Relaxed structures: P21/c La2SiO5(10-1) on Pm-3m BaSnO3(110)

1 cell of La2SiO5(10-1) on 3 of BaSnO3(110), with [010] along [1-11]; the film is strained by +4.3% and −4.8% in the plane and +0.2% along its normal. The learned potential PET-MAD placed the film on the substrate, for up to three pairs of terminations. DFT then relaxed up to 6 Å on each side of the interface, with the rest of the substrate held and the rest of the film rigid, and the same atoms of each slab alone.

The interface (21 Ba, 24 La, 123 O, 12 Si and 21 Sn atoms), relaxed in r2SCAN+rVV10:
201
Lattice="4.1233 5.8312 0 -8.2465 5.8312 0 0 0 51.84" pbc="T T F"
O -6.184 4.471 6.516
O -2.061 4.47 6.516
O 2.063 4.471 6.516
Ba -4.122 5.684 7.525
Ba 0.001 5.684 7.525
Ba -4.122 11.515 7.525
O 0.001 2.621 7.668
O -4.122 8.452 7.668
O 0.001 8.452 7.668
Sn -2.06 2.974 7.766
Sn 2.063 2.974 7.766
Sn -2.06 8.805 7.766
O -6.185 7.136 8.964
O -2.061 7.136 8.964
O 2.062 7.136 8.964
O -2.065 4.23 9.337
O 2.058 4.23 9.337
O -2.065 10.061 9.337
O -0.001 0.017 10.595
Ba -0.002 2.889 10.646
Sn -6.185 5.826 10.6
O -4.124 5.848 10.595
Sn -2.062 5.826 10.6
O -0.001 5.848 10.595
Sn 2.061 5.826 10.6
Ba -4.126 8.72 10.646
Ba -0.003 8.72 10.646
O -2.062 1.458 12.069
O -6.185 4.373 12.069
O -2.062 4.373 12.069
O 2.062 4.373 12.069
O -6.185 7.289 12.069
O -2.062 7.289 12.069
Ba 0 0 13.526
O -4.123 2.916 13.526
Sn -2.062 2.916 13.526
O 0 2.916 13.526
Sn 2.062 2.916 13.526
Ba -4.123 5.831 13.526
Ba 0 5.831 13.526
O -4.123 8.747 13.526
Sn -2.062 8.747 13.526
O -2.062 1.458 14.984
O -6.185 4.373 14.984
O -2.062 4.373 14.984
O 2.062 4.373 14.984
O -6.185 7.289 14.984
O -2.062 7.289 14.984
O 0 0 16.442
Ba -4.123 2.916 16.442
Ba 0 2.916 16.442
Sn -6.185 5.831 16.442
O -4.123 5.831 16.442
Sn -2.062 5.831 16.442
O 0 5.831 16.442
Sn 2.062 5.831 16.442
Ba -4.123 8.747 16.442
O -2.062 1.458 17.9
O -6.185 4.373 17.9
O -2.062 4.373 17.9
O 2.062 4.373 17.9
O -6.185 7.289 17.9
O -2.062 7.289 17.9
Ba 0 0 19.358
O -4.123 2.916 19.358
Sn -2.062 2.916 19.358
O 0 2.916 19.358
Sn 2.062 2.916 19.358
Ba -4.123 5.831 19.358
Ba 0 5.831 19.358
O -4.123 8.747 19.358
Sn -2.062 8.747 19.358
O -2.062 1.458 20.815
O -6.185 4.373 20.815
O -2.062 4.373 20.815
O 2.062 4.373 20.815
O -6.185 7.289 20.815
O -2.062 7.289 20.815
O -8.231 5.846 22.224
Ba -0.001 8.738 22.246
Ba -0.025 2.916 22.27
Sn -6.197 5.823 22.278
O -4.142 5.829 22.278
Sn -2.065 5.838 22.278
O -0.001 5.84 22.294
Sn 2.075 5.829 22.266
Ba -4.107 8.748 22.258
O 2.149 4.315 23.65
O -1.965 1.405 23.738
O -2.081 4.392 23.728
O -2.137 10.179 23.715
O -6.178 7.234 23.841
O -2.169 7.293 23.762
O 0.016 8.523 24.892
Ba -4.058 5.821 25.113
Sn -2.118 2.893 25.195
Sn 2.007 2.94 25.152
O -0.035 3.036 25.154
Ba -0.019 5.845 25.169
Sn -1.976 8.764 25.235
Ba -4.149 11.607 25.215
O -4.143 8.649 25.477
O 1.922 4.352 26.538
O -5.682 4.349 26.566
O -1.782 1.551 26.677
O -2.348 4.24 26.699
O -1.977 7.324 26.738
O -6.628 7.351 26.951
La -0.094 3.324 27.889
O -3.792 10.908 27.86
O -0.304 5.652 27.967
La -4.409 8.589 28.067
Si -1.459 6.779 28.222
La -4.139 4.201 28.345
Si -6.963 6.336 28.257
La 2.091 6.025 28.47
O -2.849 6.348 28.937
O -5.521 6.186 28.967
O 2.004 3.737 29.065
O -0.648 7.888 29.107
O 0.203 1.323 29.202
O -3.886 8.852 30.345
O -2.88 3.858 30.466
O -0.218 3.625 30.77
O 1.856 6.312 30.837
O -5.553 4.153 31.055
La -4.127 6.294 31.196
La 2.141 3.945 31.363
Si -1.607 4.08 31.481
Si -2.856 9.394 31.518
La -0.175 1.251 31.713
La 0.011 7.815 31.659
O -1.633 5.594 32.032
O -6.076 7.521 32.053
O -3.8 10.479 32.33
O -2.586 8.017 32.353
O -1.845 2.896 32.624
O -4.306 5.793 33.521
O 0.625 6.477 33.809
O 1.815 4.024 33.854
O -0.467 8.923 34.026
O -0.038 1.113 34.088
La -2.02 6.714 34.374
La -5.973 7.466 34.452
Si -4.483 4.582 34.63
Si 0.942 5.139 34.695
La -4.094 10.517 34.885
La -1.979 2.328 34.965
O -0.423 4.554 35.307
O -3.827 8.182 35.252
O -3.123 4.711 35.522
O -5.798 5.073 35.485
O 2.01 5.699 35.817
O -1.537 7.053 36.712
O -0.53 2.215 37.008
O -6.103 7.682 37.041
O -3.232 2.372 37.22
O -3.948 10.402 37.279
La -1.676 4.594 37.565
La -3.683 8.067 37.642
Si -0.471 7.614 37.834
Si 0.83 2.342 37.898
La -5.928 5.288 38.074
La 2.496 6.041 38.154
O -3.615 5.811 38.442
O 0.936 3.83 38.504
O -0.156 6.278 38.723
O -1.342 8.733 38.673
O 0.653 1.129 39.007
O -1.808 4.026 39.904
O 3.123 4.71 40.192
O -3.934 8.088 40.237
O 2.054 7.168 40.421
O -5.771 5.168 40.474
La 0.501 4.955 40.725
La -3.47 5.69 40.829
Si -1.966 2.823 41.026
Si -4.823 9.199 41.068
La -1.614 8.768 41.281
La -7.727 6.436 41.38
O -1.31 6.414 41.591
O -6.198 8.626 41.669
O -0.573 2.958 41.867
O -3.307 3.287 41.874
O -3.756 9.758 42.203
O 1.019 5.273 43.026
O -3.604 5.833 43.367
O -6.336 6.279 43.4
O -0.698 0.712 43.624
O -1.533 8.601 43.683
La -1.139 6.229 43.904
La 0.872 2.936 43.965
Si 2.036 5.936 44.177
Si -4.93 6.34 44.249
La -3.446 3.536 44.428
La -3.391 9.971 44.49
O -1.17 4.033 44.618
O -4.708 7.876 44.712
O 1.024 7.038 44.844
O 2.421 4.601 45.026
O -5.108 5.114 45.331

The strained slab of P21/c La2SiO5(10-1) alone (24 La, 60 O and 12 Si atoms), relaxed in r2SCAN+rVV10:
96
Lattice="4.1233 5.8312 0 -8.2465 5.8312 0 0 0 32" pbc="T T F"
O -6.833 7.612 6.923
O -1.973 8.124 7.229
O -0.567 5.691 7.394
O -3.117 10.685 7.529
O -2.498 2.855 7.641
La -0.23 3.361 7.839
La -4.408 8.581 7.768
Si -6.999 6.382 8.006
Si -1.59 6.782 8.075
La -4.547 3.952 8.294
La 1.579 6.495 8.371
O 1.988 4.128 8.569
O -2.981 6.158 8.608
O -5.582 6.442 8.839
O -0.067 1.063 8.909
O -0.583 7.442 9.238
O -4.035 8.775 10.053
O -0.371 3.609 10.392
O -3.108 3.929 10.398
O -5.723 4.114 10.586
O 1.751 6.296 10.678
La -4.193 6.294 10.889
La 2.067 3.948 10.982
Si -1.714 4.077 11.24
Si -2.974 9.358 11.185
La -0.219 1.208 11.441
La -0.053 7.779 11.543
O -1.622 5.572 11.831
O -6.161 7.547 11.789
O -3.898 10.455 11.999
O -2.66 8.028 12.072
O -1.875 2.872 12.366
O -4.336 5.769 13.263
O 1.785 4 13.596
O 0.595 6.453 13.551
O -0.068 1.089 13.829
O -0.496 8.899 13.768
La -2.05 6.69 14.116
La -6.003 7.442 14.194
Si -4.512 4.558 14.372
Si 0.912 5.115 14.437
La -4.124 10.493 14.627
La -2.009 2.304 14.707
O -0.453 4.53 15.049
O -3.857 8.158 14.994
O -5.827 5.049 15.227
O -3.153 4.687 15.264
O 1.98 5.675 15.559
O -1.567 7.029 16.454
O -0.56 2.191 16.75
O -6.133 7.658 16.783
O -3.262 2.348 16.962
O -3.978 10.379 17.021
La -1.706 4.57 17.306
La -3.713 8.043 17.383
Si 0.8 2.318 17.64
Si -0.501 7.59 17.576
La -5.958 5.264 17.816
La 2.466 6.017 17.896
O 0.906 3.806 18.246
O -3.645 5.787 18.184
O -1.372 8.71 18.415
O -0.186 6.254 18.464
O 0.623 1.105 18.749
O -1.838 4.002 19.646
O 3.093 4.686 19.934
O -3.964 8.064 19.979
O -5.801 5.144 20.215
O 2.024 7.144 20.163
La 0.471 4.931 20.467
La -3.5 5.666 20.571
Si -1.996 2.799 20.768
Si -4.853 9.175 20.81
La -1.644 8.744 21.023
La -7.757 6.412 21.121
O -1.34 6.39 21.332
O -6.228 8.601 21.411
O -0.603 2.934 21.608
O -3.337 3.263 21.616
O -3.786 9.734 21.945
O 0.989 5.249 22.768
O -3.634 5.809 23.109
O -6.366 6.255 23.142
O -0.728 0.688 23.366
O -1.563 8.577 23.425
La -1.169 6.205 23.646
La 0.842 2.912 23.707
Si 2.006 5.912 23.919
Si -4.959 6.316 23.991
La -3.475 3.512 24.17
La -3.42 9.947 24.232
O -1.2 4.009 24.36
O -4.738 7.852 24.454
O 0.994 7.014 24.586
O 2.391 4.577 24.768
O -5.138 5.09 25.073
